Relaxed point defects in W2Se13Bi3Al3 (P312)

Each is one defect in a periodic cell, named by the atoms that it adds and removes. Nearby atoms may have rearranged, and its site needn't be the most stable one. Unless it was free, the lattice is the bulk crystal's, which may come from another functional.

One interstitial Se atom (Al18Bi18Se79W12, charge -1, atomic moments summing to 0.7 μB), loosely relaxed in r2SCAN+rVV10:
127
Lattice="9.9943 5.7702 0 0 11.5404 0 0 0 26.6217" pbc="T T T"
Se 0.187 3.814 1.444
Se 3.525 3.813 1.45
Se 1.842 6.691 1.445
Se 5.183 6.693 1.442
Se 8.496 6.7 1.436
Se 0.159 9.576 1.449
Se 6.846 9.592 1.446
Se 5.179 12.473 1.441
Se 8.522 12.453 1.371
Se 6.842 15.398 1.387
Se 3.512 9.58 1.451
Se 1.841 12.457 1.459
Se 7.492 13.612 3.637
Se 9.837 5.724 5.24
Se 6.572 15.222 5.154
Se 3.202 1.88 5.258
Se 3.229 5.725 5.292
Se 6.491 7.622 5.304
Se 3.187 9.576 5.273
Se 9.825 9.608 5.277
Se 6.485 11.46 5.35
Se 9.91 13.429 5.337
Bi 2.084 3.816 6.942
Bi 8.722 7.646 6.939
Bi 2.068 11.494 6.932
Bi 2.111 7.656 7.01
Bi 5.388 9.556 7.013
Bi 8.741 11.501 7.027
Bi 5.399 13.425 7.012
Bi 8.732 15.348 6.968
Bi 5.422 5.693 7.06
Se 0.98 1.915 9.081
Se 4.267 3.863 9.129
Se 0.998 5.758 9.092
Se 7.64 5.801 9.121
Se 1.027 9.608 9.106
Se 7.642 9.597 9.087
Se 4.28 11.503 9.105
Se 7.635 13.477 9.081
Se 4.334 7.642 9.252
Al 3.19 1.924 10.713
Al 6.548 3.846 10.719
Al 9.883 5.786 10.712
Al 6.516 7.662 10.748
Al 3.207 9.606 10.733
Al 9.879 9.612 10.694
Al 6.535 11.525 10.697
Al 9.898 13.464 10.701
Al 3.244 5.78 10.761
Se 8.765 11.547 11.845
Se 2.089 3.847 11.888
Se 2.082 7.69 11.922
Se 8.772 7.707 11.879
Se 5.45 9.633 11.903
Se 2.098 11.551 11.893
Se 5.431 13.458 11.855
Se 8.781 15.389 11.859
Se 5.465 5.723 11.952
Se 1.061 1.954 14.911
Se 4.391 3.874 14.919
Se 1.058 5.802 14.913
Se 7.729 5.803 14.916
Se 4.395 7.722 14.907
Se 1.065 9.65 14.918
Se 7.728 9.651 14.914
Se 4.391 11.575 14.914
Se 7.724 13.496 14.905
Al 3.279 1.958 16.065
Al 6.62 3.881 16.065
Al 3.283 5.808 16.06
Al 9.951 5.809 16.065
Al 6.616 7.732 16.059
Al 3.292 9.65 16.066
Al 9.951 9.651 16.068
Al 6.616 11.579 16.059
Al 9.945 13.501 16.059
Se 2.174 3.883 17.701
Se 5.522 5.803 17.7
Se 2.197 7.73 17.7
Se 8.857 7.734 17.703
Se 5.507 9.651 17.695
Se 2.19 11.576 17.705
Se 8.852 11.573 17.701
Se 5.528 13.497 17.702
Se 8.842 15.419 17.698
Bi 1.095 1.986 19.796
Bi 4.41 3.915 19.78
Bi 7.757 5.85 19.787
Bi 1.091 5.85 19.791
Bi 4.428 7.757 19.796
Bi 1.08 9.687 19.789
Bi 7.741 9.687 19.786
Bi 4.424 11.62 19.797
Bi 7.759 13.525 19.794
Se 6.634 3.92 21.448
Se 3.316 1.995 21.501
Se 3.315 5.832 21.492
Se 9.977 5.834 21.495
Se 6.651 7.76 21.5
Se 3.304 9.687 21.459
Se 9.963 9.691 21.455
Se 6.645 11.606 21.498
Se 9.981 13.536 21.503
Se 1.855 6.708 24.746
Se 5.155 6.714 24.737
Se 8.524 6.714 24.741
Se 0.193 9.593 24.746
Se 5.161 12.467 24.743
Se 8.508 12.458 24.735
Se 6.839 15.36 24.748
Se 0.199 3.79 24.77
Se 3.506 3.815 24.758
Se 3.513 9.58 24.789
Se 6.842 9.576 24.751
Se 1.843 12.462 24.764
W 1.854 2.841 26.425
W 0.204 5.72 26.382
W 3.512 5.741 26.41
W 6.836 5.768 26.366
W 1.838 8.619 26.42
W 5.183 8.618 26.418
W 8.513 8.626 26.412
W 0.178 11.503 26.414
W 3.509 11.508 26.417
W 6.827 11.501 26.39
W 5.176 14.391 26.398
W 8.514 14.403 26.38

One interstitial Al atom (Al19Bi18Se78W12, charge +3), relaxed in r2SCAN+rVV10:
127
Lattice="9.9943 5.7702 0 0 11.5404 0 0 0 26.6217" pbc="T T T"
W 0.001 0 -0.001
W 1.672 2.882 -0.001
W 4.992 2.882 -0.002
W 0 5.776 -0.001
W 3.332 5.769 -0.001
W 6.663 5.775 -0.002
W 1.661 8.653 0
W 5.002 8.652 -0.002
W 8.324 8.653 -0.002
W 3.331 11.546 -0.001
W 6.663 11.54 -0.001
W 8.334 14.422 0
Se 0 3.846 1.638
Se 6.661 3.847 1.638
Se 3.332 9.618 1.639
Se 1.664 0.961 1.656
Se 3.331 3.848 1.656
Se 1.666 6.732 1.656
Se 4.996 6.731 1.654
Se 8.33 6.731 1.654
Se -0.001 9.618 1.656
Se 6.662 9.619 1.654
Se 4.998 12.502 1.656
Se 8.327 12.502 1.656
Se 6.655 7.664 5.021
Se 3.307 5.773 5.102
Se 3.295 9.563 5.136
Se 9.972 9.616 5.121
Se 6.678 11.518 5.104
Se 3.325 13.438 5.111
Se 9.986 13.433 5.135
Se 6.698 15.359 5.126
Se 9.973 17.247 5.119
Bi 5.551 5.758 6.735
Bi 8.852 7.659 6.74
Bi 5.557 9.567 6.739
Bi 2.212 3.826 6.793
Bi 2.21 7.655 6.835
Bi 2.207 11.512 6.818
Bi 8.866 11.506 6.821
Bi 5.551 13.435 6.799
Bi 8.879 15.353 6.842
Se 1.084 1.941 8.891
Se 4.455 3.873 8.892
Se 7.774 5.776 8.946
Se 4.45 7.699 8.946
Se 4.464 11.521 8.889
Se 7.771 9.613 8.952
Se 1.151 9.678 9.047
Se 1.134 5.727 9.053
Se 7.72 13.467 9.054
Al 3.328 13.46 10.215
Al 3.365 5.825 10.548
Al 3.367 9.551 10.549
Al 6.697 3.902 10.552
Al 9.923 5.766 10.556
Al 6.663 7.692 10.577
Al 9.922 9.614 10.555
Al 6.7 11.473 10.558
Al 9.992 13.45 10.658
Se 2.291 3.727 11.702
Se 5.551 5.764 11.744
Se 8.89 7.69 11.748
Se 5.548 9.62 11.749
Se 2.287 11.652 11.697
Se 5.416 13.463 11.699
Se 2.237 7.69 11.788
Se 8.874 11.521 11.801
Se 8.879 15.396 11.788
Al 3.333 13.463 13.309
Se 7.782 5.764 14.832
Se 4.429 7.697 14.826
Se 7.785 9.639 14.816
Se 1.248 1.925 14.917
Se 4.378 3.736 14.921
Se 1.116 5.768 14.868
Se 1.113 9.623 14.87
Se 4.374 11.662 14.917
Se 7.769 13.469 14.866
Al 0.001 7.697 16.036
Al 6.667 7.71 15.957
Al 3.298 5.839 16.064
Al 3.298 9.563 16.067
Al 9.958 9.684 16.063
Al 6.739 11.546 16.061
Al 6.737 15.392 16.066
Al 9.964 17.255 16.067
Al 3.334 1.931 16.401
Se 5.518 5.708 17.569
Se 8.94 7.699 17.566
Se 5.527 9.659 17.56
Se 2.197 3.865 17.727
Se 2.216 7.691 17.671
Se 2.212 11.513 17.725
Se 8.888 11.547 17.666
Se 5.581 13.453 17.727
Se 8.884 15.382 17.669
Bi 1.118 1.952 19.817
Bi 4.448 3.878 19.799
Bi 7.789 5.808 19.778
Bi 4.454 7.726 19.779
Bi 7.783 9.66 19.795
Bi 4.456 11.565 19.824
Bi 1.114 5.823 19.875
Bi 1.11 9.634 19.882
Bi 7.807 13.496 19.88
Se 3.342 1.949 21.507
Se 6.681 3.917 21.48
Se 3.368 5.825 21.497
Se 9.969 5.802 21.509
Se 6.674 7.725 21.482
Se 3.36 9.612 21.496
Se 9.974 9.642 21.491
Se 6.683 11.548 21.516
Se 0.013 7.722 21.595
Se 1.665 0.961 24.963
Se 0.001 3.847 24.98
Se 3.331 3.848 24.963
Se 6.662 3.846 24.98
Se 1.667 6.731 24.965
Se 4.996 6.732 24.963
Se 8.329 6.732 24.963
Se 0 9.619 24.965
Se 3.33 9.618 24.981
Se 6.662 9.618 24.963
Se 4.997 12.501 24.963
Se 8.327 12.502 24.965

One interstitial Al atom (Al19Bi18Se78W12, charge +2, atomic moments summing to 0.5 μB), relaxed in r2SCAN+rVV10:
127
Lattice="9.9943 5.7702 0 0 11.5404 0 0 0 26.6217" pbc="T T T"
W 1.672 2.882 -0.002
W 4.993 2.882 -0.002
W 0.001 5.776 -0.002
W 3.333 5.769 -0.002
W 6.664 5.776 -0.002
W 1.662 8.653 -0.001
W 5.003 8.652 -0.002
W 8.324 8.653 -0.002
W 0.002 11.54 -0.001
W 3.332 11.546 -0.001
W 6.664 11.54 -0.001
W 8.335 14.423 -0.001
Se 0.001 3.847 1.638
Se 6.663 3.847 1.638
Se 3.332 9.618 1.639
Se 1.665 0.961 1.656
Se 3.332 3.848 1.655
Se 1.667 6.731 1.655
Se 4.996 6.731 1.654
Se 8.33 6.731 1.655
Se 0 9.618 1.656
Se 6.662 9.619 1.655
Se 4.998 12.502 1.656
Se 8.328 12.502 1.655
Se 6.653 7.656 5.022
Se 3.305 5.759 5.081
Se 3.301 9.568 5.12
Se 9.971 9.599 5.109
Se 6.664 11.505 5.084
Se 3.324 13.436 5.086
Se 9.985 13.426 5.059
Se 6.685 15.349 5.112
Se 9.98 17.252 5.096
Bi 5.54 5.744 6.724
Bi 8.855 7.647 6.734
Bi 5.552 9.563 6.733
Bi 2.211 3.815 6.778
Bi 2.18 7.652 6.812
Bi 2.207 11.509 6.792
Bi 8.877 11.525 6.795
Bi 5.544 13.424 6.78
Bi 8.892 15.324 6.818
Se 1.09 1.937 8.879
Se 4.451 3.86 8.877
Se 7.773 5.767 8.926
Se 4.442 7.696 8.928
Se 7.775 9.618 8.932
Se 4.457 11.522 8.878
Se 1.124 5.741 9.005
Se 1.142 9.667 9.001
Se 7.735 13.469 9.009
Al 3.33 13.458 10.215
Al 6.7 3.892 10.533
Al 3.359 5.824 10.532
Al 9.926 5.758 10.535
Al 3.36 9.552 10.533
Al 9.924 9.614 10.534
Al 6.699 11.474 10.538
Al 6.66 7.686 10.563
Al 9.988 13.447 10.615
Se 2.274 3.757 11.68
Se 5.549 5.76 11.727
Se 8.888 7.687 11.729
Se 5.547 9.616 11.732
Se 2.27 11.627 11.683
Se 5.45 13.46 11.68
Se 2.226 7.692 11.763
Se 8.877 11.525 11.777
Se 8.883 15.387 11.765
Al 3.332 1.924 13.309
Se 7.782 9.633 14.841
Se 1.214 1.926 14.936
Se 4.391 3.763 14.934
Se 1.117 5.773 14.887
Se 7.775 5.772 14.855
Se 4.438 7.697 14.85
Se 1.115 9.628 14.891
Se 4.393 11.633 14.938
Se 7.77 13.473 14.885
Al 6.669 7.713 16.001
Al 3.305 5.839 16.082
Al 0.002 7.703 16.054
Al 3.307 9.565 16.086
Al 9.96 9.684 16.081
Al 6.737 11.547 16.08
Al 6.731 15.4 16.084
Al 9.959 17.266 16.085
Al 3.334 1.931 16.401
Se 5.526 5.72 17.616
Se 8.923 7.698 17.611
Se 5.533 9.645 17.609
Se 2.2 3.863 17.738
Se 2.224 7.697 17.69
Se 2.219 11.526 17.74
Se 8.885 11.541 17.684
Se 5.575 13.459 17.739
Se 8.882 15.389 17.69
Bi 1.122 1.959 19.836
Bi 4.448 3.884 19.824
Bi 7.775 5.837 19.8
Bi 4.485 7.728 19.803
Bi 7.77 9.64 19.821
Bi 4.46 11.576 19.84
Bi 1.121 5.829 19.883
Bi 1.113 9.651 19.893
Bi 7.804 13.502 19.883
Se 3.342 1.952 21.531
Se 6.678 3.909 21.495
Se 3.361 5.819 21.522
Se 9.978 5.811 21.532
Se 3.36 9.626 21.509
Se 9.988 9.654 21.506
Se 6.684 11.564 21.535
Se 0.013 7.731 21.595
Se 6.677 7.731 21.557
Se 1.665 0.961 24.963
Se 0 3.847 24.98
Se 3.332 3.848 24.962
Se 6.663 3.846 24.979
Se 1.667 6.731 24.964
Se 4.997 6.732 24.963
Se 8.33 6.732 24.963
Se 0.001 9.619 24.964
Se 3.331 9.618 24.981
Se 6.663 9.619 24.963
Se 4.998 12.502 24.963
Se 8.327 12.502 24.964

One interstitial Bi atom (Al18Bi19Se78W12, charge +3), loosely relaxed in r2SCAN+rVV10:
127
Lattice="9.9943 5.7702 0 0 11.5404 0 0 0 26.6217" pbc="T T T"
W 0.002 0 -0.001
W 1.675 2.88 -0.002
W 4.989 2.88 -0.002
W 0 5.778 -0.001
W 3.332 5.768 -0.002
W 1.659 8.651 0
W 8.321 8.651 -0.002
W 3.331 11.549 -0.001
W 6.663 11.54 -0.002
W 8.337 14.421 0
Se 0 3.846 1.628
Se 6.661 3.847 1.628
Se 3.332 9.618 1.629
Se 1.664 0.961 1.655
Se 3.331 3.848 1.655
Se 1.666 6.731 1.654
Se 4.994 6.73 1.651
Se 8.331 6.731 1.651
Se 0 9.618 1.655
Se 6.662 9.62 1.651
Se 4.998 12.502 1.655
Se 8.327 12.501 1.655
Se 6.655 7.665 4.821
Se 3.296 5.765 4.928
Se 6.676 11.52 4.936
Se 9.985 17.258 4.939
Se 3.298 9.577 4.972
Se 9.974 9.619 4.965
Se 3.324 13.436 4.96
Se 9.988 13.438 4.99
Se 6.691 15.345 4.963
Bi 5.542 5.754 6.523
Bi 8.855 7.658 6.535
Bi 5.559 9.572 6.537
Bi 2.211 3.827 6.634
Bi 2.205 11.511 6.647
Bi 5.552 13.429 6.639
Bi 2.209 7.662 6.683
Bi 8.872 11.521 6.68
Bi 8.885 15.357 6.687
Se 1.065 1.939 8.697
Se 4.467 3.889 8.696
Se 4.469 11.501 8.698
Se 1.108 5.771 8.828
Se 7.765 5.786 8.794
Se 4.462 7.696 8.794
Se 1.122 9.625 8.83
Se 7.767 9.608 8.795
Se 7.775 13.475 8.83
Al 3.33 1.923 9.988
Al 6.732 3.941 10.365
Al 9.873 5.76 10.369
Al 3.385 5.874 10.365
Al 3.384 9.506 10.363
Al 9.878 9.627 10.362
Al 6.729 11.439 10.368
Al 0 7.691 10.455
Al 6.662 7.691 10.468
Se 2.241 3.819 11.404
Se 2.238 11.571 11.405
Se 5.519 13.464 11.403
Se 5.547 5.755 11.613
Se 2.23 7.692 11.631
Se 8.9 7.696 11.61
Se 5.544 9.63 11.612
Se 8.881 11.534 11.632
Se 8.882 15.394 11.634
Bi 3.332 1.923 13.308
Se 1.117 5.757 15.008
Se 7.78 5.766 14.986
Se 4.434 7.693 14.983
Se 1.121 9.63 15.005
Se 7.777 9.625 14.986
Se 7.757 13.467 15.003
Se 1.145 1.922 15.213
Se 4.425 3.819 15.211
Se 4.426 11.57 15.214
Al 0 7.699 16.148
Al 3.28 5.883 16.25
Al 6.663 7.698 16.161
Al 3.284 9.513 16.253
Al 9.928 9.716 16.255
Al 6.783 11.536 16.251
Al 6.785 15.4 16.251
Al 9.931 17.215 16.252
Al 3.333 1.928 16.628
Se 5.552 5.758 17.786
Se 2.206 7.693 17.824
Se 8.886 7.698 17.79
Se 5.547 9.61 17.787
Se 8.891 11.554 17.822
Se 8.892 15.371 17.823
Se 2.188 3.882 17.92
Se 2.202 11.497 17.92
Se 5.6 13.459 17.919
Bi 7.783 5.807 19.932
Bi 4.461 7.715 19.931
Bi 7.775 9.646 19.935
Bi 1.112 1.952 19.98
Bi 4.451 3.885 19.969
Bi 4.466 11.565 19.983
Bi 1.115 5.822 20.08
Bi 1.109 9.641 20.094
Bi 7.803 13.489 20.084
Se 6.673 3.908 21.647
Se 6.676 7.722 21.627
Se 9.973 9.641 21.649
Se 3.343 1.952 21.656
Se 3.362 5.812 21.675
Se 9.972 5.813 21.686
Se 3.371 9.619 21.655
Se 6.682 11.544 21.684
Se 0.01 7.722 21.795
Se 1.665 0.961 24.964
Se 0 3.846 24.99
Se 3.331 3.848 24.963
Se 1.668 6.73 24.967
Se 4.996 6.731 24.963
Se 8.33 6.732 24.964
Se 0 9.62 24.968
Se 3.33 9.618 24.991
Se 6.662 9.619 24.963
Se 4.997 12.501 24.964
Se 8.325 12.501 24.967
Se 6.663 15.386 24.99
W 6.663 5.778 26.619
W 5.005 8.65 26.619

One interstitial W atom (Al18Bi18Se78W13, charge +4), relaxed in r2SCAN+rVV10:
127
Lattice="9.9943 5.7702 0 0 11.5404 0 0 0 26.6217" pbc="T T T"
W 0.001 0 -0.001
W 1.67 2.883 -0.002
W 4.994 2.883 0
W 0 5.775 -0.002
W 3.333 5.77 0
W 6.663 5.774 0
W 1.662 8.653 0.001
W 5.002 8.652 0.001
W 8.325 8.653 -0.002
W 3.332 11.545 0.002
W 6.663 11.54 0
W 8.333 14.423 -0.001
Se -0.001 3.847 1.637
Se 6.662 3.847 1.641
Se 3.331 9.617 1.644
Se 1.663 0.962 1.655
Se 3.331 3.847 1.656
Se 1.665 6.731 1.655
Se 4.996 6.731 1.656
Se 8.329 6.732 1.655
Se 6.663 9.618 1.655
Se 4.998 12.502 1.656
Se 8.327 12.502 1.655
Se 9.993 15.388 1.655
Se 9.984 9.576 5.145
Se 3.312 5.759 5.182
Se 0.016 7.668 5.176
Se 6.638 7.676 5.18
Se 3.32 9.578 5.222
Se 0.014 11.503 5.181
Se 6.619 11.48 5.18
Se 3.312 13.39 5.177
Se 6.65 15.35 5.192
Bi 2.206 3.798 6.82
Bi 8.877 7.666 6.825
Bi 8.866 11.499 6.811
Bi 5.537 5.741 6.866
Bi 2.205 7.656 6.9
Bi 5.542 9.576 6.907
Bi 2.207 11.503 6.905
Bi 5.535 13.418 6.873
Bi 8.881 15.348 6.866
Se 1.107 1.938 9.022
Se 4.426 3.841 9.023
Se 1.095 5.744 9.002
Se 7.784 5.785 9.044
Se 7.791 9.625 9.015
Se 7.779 13.446 9.006
Se 4.468 7.644 9.121
Se 1.06 9.614 9.117
Se 4.464 11.575 9.113
Al 6.663 15.365 10.287
Al 0.045 0.082 10.624
Al 3.248 1.92 10.634
Al 3.225 5.757 10.586
Al 0.037 7.61 10.589
Al 6.719 7.775 10.604
Al 6.7 11.471 10.626
Al 3.329 9.609 10.691
Al 9.993 9.619 10.662
Se 2.221 3.853 11.828
Se 5.617 5.665 11.795
Se 2.21 7.673 11.834
Se 8.885 7.7 11.833
Se 5.563 9.61 11.844
Se 8.884 11.55 11.821
Se 5.599 13.548 11.816
Se 8.777 15.39 11.795
Se 2.215 11.543 11.85
W 6.664 3.847 13.308
Se 1.117 1.923 14.769
Se 4.55 3.847 14.824
Se 7.723 5.688 14.804
Se 1.12 5.793 14.785
Se 4.442 7.685 14.799
Se 1.11 9.612 14.793
Se 7.764 9.626 14.775
Se 4.44 11.537 14.786
Se 7.708 13.57 14.824
Al 0.004 3.856 15.927
Al 3.293 5.856 16.031
Al 0.102 7.709 16.034
Al 6.627 7.765 15.994
Al 3.333 9.618 15.958
Al 0.08 11.546 15.983
Al 6.605 11.459 16.014
Al 3.288 13.387 15.995
Al 6.661 3.87 16.332
Se 2.272 3.851 17.501
Se 8.862 7.659 17.506
Se 8.858 11.592 17.499
Se 5.545 5.789 17.615
Se 2.238 7.72 17.618
Se 5.534 9.614 17.604
Se 2.223 11.527 17.597
Se 5.543 13.45 17.575
Se 8.899 15.395 17.596
Bi 1.126 1.963 19.715
Bi 1.124 5.811 19.718
Bi 7.791 5.819 19.747
Bi 7.784 9.656 19.713
Bi 4.444 3.883 19.754
Bi 4.461 7.739 19.807
Bi 1.124 9.667 19.799
Bi 4.445 11.572 19.792
Bi 7.79 13.497 19.753
Se 0.021 0.076 21.44
Se 3.315 1.961 21.443
Se 0.012 3.888 21.397
Se 6.674 3.887 21.427
Se 3.317 5.799 21.44
Se 0.019 7.705 21.439
Se 6.706 7.754 21.443
Se 6.687 11.559 21.436
Se 3.341 9.66 21.474
Se 1.665 0.961 24.966
Se -0.001 3.847 24.976
Se 3.332 3.848 24.965
Se 6.662 3.847 24.979
Se 1.666 6.732 24.966
Se 4.996 6.732 24.965
Se 8.328 6.731 24.965
Se -0.001 9.618 24.965
Se 3.331 9.617 24.984
Se 6.661 9.618 24.966
Se 4.997 12.502 24.966
Se 8.326 12.502 24.965

One interstitial W atom (Al18Bi18Se78W13, charge +2, atomic moments summing to 1.8 μB), relaxed in r2SCAN+rVV10:
127
Lattice="9.9943 5.7702 0 0 11.5404 0 0 0 26.6217" pbc="T T T"
W 1.672 2.881 -0.001
W 4.994 2.882 -0.002
W 0.001 5.775 -0.001
W 3.333 5.769 -0.001
W 6.664 5.774 -0.002
W 1.663 8.652 -0.001
W 5.003 8.652 -0.001
W 8.325 8.652 -0.002
W 0.002 11.54 -0.001
W 3.332 11.545 -0.001
W 6.664 11.54 -0.001
W 8.334 14.422 -0.001
Se 0.001 3.846 1.639
Se 6.663 3.846 1.639
Se 3.332 9.617 1.64
Se 1.665 0.961 1.655
Se 3.332 3.847 1.655
Se 1.667 6.731 1.655
Se 4.997 6.731 1.654
Se 8.33 6.731 1.654
Se 0 9.617 1.655
Se 6.663 9.618 1.654
Se 4.998 12.502 1.655
Se 8.328 12.501 1.655
Se 3.308 5.745 5.13
Se 6.651 7.654 5.076
Se 6.67 11.497 5.13
Se 3.315 13.416 5.134
Se 9.969 17.238 5.139
Se 3.289 9.553 5.16
Se 9.966 9.589 5.151
Se 9.981 13.413 5.152
Se 6.677 15.346 5.152
Bi 2.204 3.799 6.829
Bi 5.54 5.738 6.781
Bi 8.857 7.641 6.784
Bi 5.541 9.562 6.78
Bi 2.201 11.501 6.84
Bi 5.537 13.41 6.827
Bi 2.206 7.643 6.863
Bi 8.863 11.492 6.852
Bi 8.875 15.342 6.864
Se 1.093 1.922 8.946
Se 4.449 3.854 8.947
Se 4.446 11.521 8.942
Se 1.125 5.725 9.049
Se 7.774 5.76 8.985
Se 4.439 7.691 8.981
Se 7.766 9.605 8.972
Se 7.732 13.457 9.049
Se 1.127 9.637 9.051
Al 3.332 13.455 10.295
Al 6.699 3.897 10.597
Al 3.364 5.825 10.588
Al 9.93 5.758 10.61
Al 6.659 7.689 10.617
Al 3.355 9.558 10.598
Al 9.924 9.608 10.57
Al 6.691 11.479 10.575
Al 9.99 13.457 10.644
Se 2.262 3.769 11.724
Se 5.466 13.458 11.729
Se 5.551 5.77 11.783
Se 2.22 7.685 11.809
Se 8.882 7.699 11.78
Se 5.554 9.621 11.777
Se 8.879 11.528 11.796
Se 2.271 11.624 11.757
Se 8.879 15.381 11.816
W 3.332 1.924 13.308
Se 1.11 5.768 14.841
Se 7.779 5.779 14.803
Se 4.443 7.703 14.806
Se 1.114 9.619 14.834
Se 7.78 9.63 14.821
Se 7.775 13.461 14.834
Se 1.198 1.931 14.887
Se 4.394 3.765 14.859
Se 4.402 11.62 14.893
Al 3.31 5.831 16.017
Al 0.003 7.701 16
Al 6.666 7.703 15.972
Al 3.301 9.563 16.03
Al 9.967 9.679 16.044
Al 6.734 11.552 16.044
Al 6.728 15.4 16.008
Al 9.961 17.262 16.019
Al 3.332 1.935 16.321
Se 5.539 5.751 17.566
Se 2.226 7.701 17.637
Se 8.928 7.708 17.569
Se 5.535 9.66 17.567
Se 8.892 11.555 17.644
Se 8.881 15.397 17.631
Se 2.215 3.865 17.673
Se 2.219 11.534 17.67
Se 5.571 13.473 17.671
Bi 1.131 1.972 19.787
Bi 4.453 3.893 19.776
Bi 1.13 5.828 19.835
Bi 7.793 5.821 19.754
Bi 4.46 7.738 19.755
Bi 1.114 9.657 19.833
Bi 7.786 9.672 19.766
Bi 4.466 11.593 19.79
Bi 7.801 13.512 19.835
Se 3.351 1.973 21.483
Se 6.686 3.925 21.458
Se 3.371 5.836 21.477
Se 9.985 5.815 21.486
Se 0.017 7.734 21.54
Se 6.681 7.744 21.466
Se 3.354 9.643 21.465
Se 9.985 9.661 21.463
Se 6.69 11.573 21.489
Se 1.665 0.961 24.964
Se 0.001 3.846 24.98
Se 3.332 3.848 24.964
Se 1.667 6.731 24.965
Se 4.997 6.731 24.964
Se 8.33 6.731 24.964
Se 0.001 9.618 24.965
Se 3.332 9.617 24.98
Se 6.663 9.618 24.964
Se 4.998 12.501 24.964
Se 8.328 12.501 24.965
Se 6.663 15.386 24.979

One interstitial W atom (Al18Bi18Se78W13, charge +3, atomic moments summing to 2.5 μB), loosely relaxed in r2SCAN+rVV10:
127
Lattice="9.9943 5.7702 0 0 11.5404 0 0 0 26.6217" pbc="T T T"
W 1.671 2.881 -0.002
W 4.992 2.881 -0.002
W 0 5.775 -0.001
W 3.332 5.769 -0.002
W 6.663 5.775 -0.002
W 1.662 8.652 -0.001
W 5.003 8.652 -0.002
W 8.324 8.652 -0.002
W 0.001 11.54 -0.002
W 3.332 11.546 -0.001
W 6.663 11.54 -0.002
W 8.334 14.422 -0.001
Se 0 3.846 1.637
Se 6.662 3.847 1.637
Se 3.332 9.617 1.638
Se 1.664 0.961 1.655
Se 3.331 3.847 1.654
Se 1.666 6.731 1.654
Se 4.996 6.731 1.653
Se 8.33 6.731 1.653
Se 0 9.617 1.654
Se 6.662 9.618 1.653
Se 4.998 12.501 1.655
Se 8.327 12.501 1.654
Se 6.65 7.65 5.041
Se 3.299 5.751 5.107
Se 3.294 9.555 5.132
Se 9.967 9.598 5.128
Se 6.668 11.501 5.109
Se 3.316 13.418 5.108
Se 9.979 13.415 5.132
Se 6.681 15.343 5.127
Se 9.969 17.242 5.112
Bi 5.539 5.737 6.747
Bi 8.85 7.644 6.748
Bi 5.547 9.554 6.747
Bi 2.206 3.799 6.801
Bi 2.208 7.644 6.831
Bi 2.2 11.496 6.814
Bi 8.858 11.489 6.831
Bi 5.536 13.414 6.802
Bi 8.873 15.343 6.832
Se 1.087 1.926 8.928
Se 4.449 3.86 8.931
Se 4.45 11.517 8.925
Se 1.127 5.726 9.046
Se 7.77 5.766 8.96
Se 4.442 7.69 8.961
Se 7.766 9.608 8.963
Se 7.724 13.463 9.049
Se 1.137 9.659 9.05
Al 3.326 13.452 10.245
Al 6.702 3.906 10.557
Al 3.368 5.83 10.557
Al 9.911 5.757 10.561
Al 6.658 7.684 10.601
Al 3.365 9.537 10.56
Al 9.911 9.611 10.556
Al 6.702 11.464 10.559
Al 9.988 13.45 10.65
Se 2.267 3.764 11.719
Se 2.265 11.615 11.73
Se 5.458 13.462 11.719
Se 5.55 5.762 11.764
Se 2.226 7.685 11.799
Se 8.886 7.688 11.76
Se 5.547 9.616 11.761
Se 8.877 11.524 11.803
Se 8.878 15.387 11.802
W 3.332 1.925 13.308
Se 7.782 5.774 14.818
Se 4.437 7.703 14.814
Se 7.782 9.635 14.815
Se 1.206 1.927 14.896
Se 4.4 3.774 14.887
Se 1.116 5.773 14.858
Se 1.116 9.627 14.854
Se 4.397 11.627 14.899
Se 7.772 13.472 14.854
Al 0.004 7.706 16.016
Al 6.668 7.711 15.967
Al 3.301 5.852 16.055
Al 3.298 9.558 16.06
Al 9.956 9.694 16.061
Al 6.747 11.55 16.059
Al 6.748 15.402 16.057
Al 9.959 17.254 16.059
Al 3.338 1.938 16.372
Se 5.53 5.728 17.567
Se 8.936 7.703 17.571
Se 5.532 9.66 17.569
Se 2.211 3.868 17.691
Se 2.224 7.701 17.656
Se 2.218 11.528 17.686
Se 8.891 11.552 17.654
Se 5.578 13.469 17.69
Se 8.888 15.392 17.656
Bi 1.13 1.972 19.812
Bi 4.456 3.897 19.804
Bi 7.796 5.82 19.786
Bi 4.46 7.735 19.785
Bi 7.792 9.675 19.787
Bi 4.465 11.591 19.818
Bi 1.124 5.834 19.867
Bi 1.116 9.655 19.87
Bi 7.81 13.512 19.872
Se 3.35 1.969 21.509
Se 6.687 3.923 21.486
Se 3.365 5.834 21.504
Se 9.982 5.819 21.51
Se 6.685 7.741 21.486
Se 3.365 9.634 21.49
Se 9.986 9.659 21.487
Se 6.691 11.565 21.51
Se 0.019 7.734 21.576
Se 1.665 0.961 24.964
Se 0 3.846 24.981
Se 3.331 3.848 24.964
Se 1.666 6.73 24.965
Se 4.996 6.731 24.964
Se 8.329 6.731 24.964
Se 0 9.618 24.965
Se 3.331 9.617 24.981
Se 6.662 9.618 24.964
Se 4.997 12.501 24.964
Se 8.327 12.501 24.965
Se 6.662 15.385 24.981
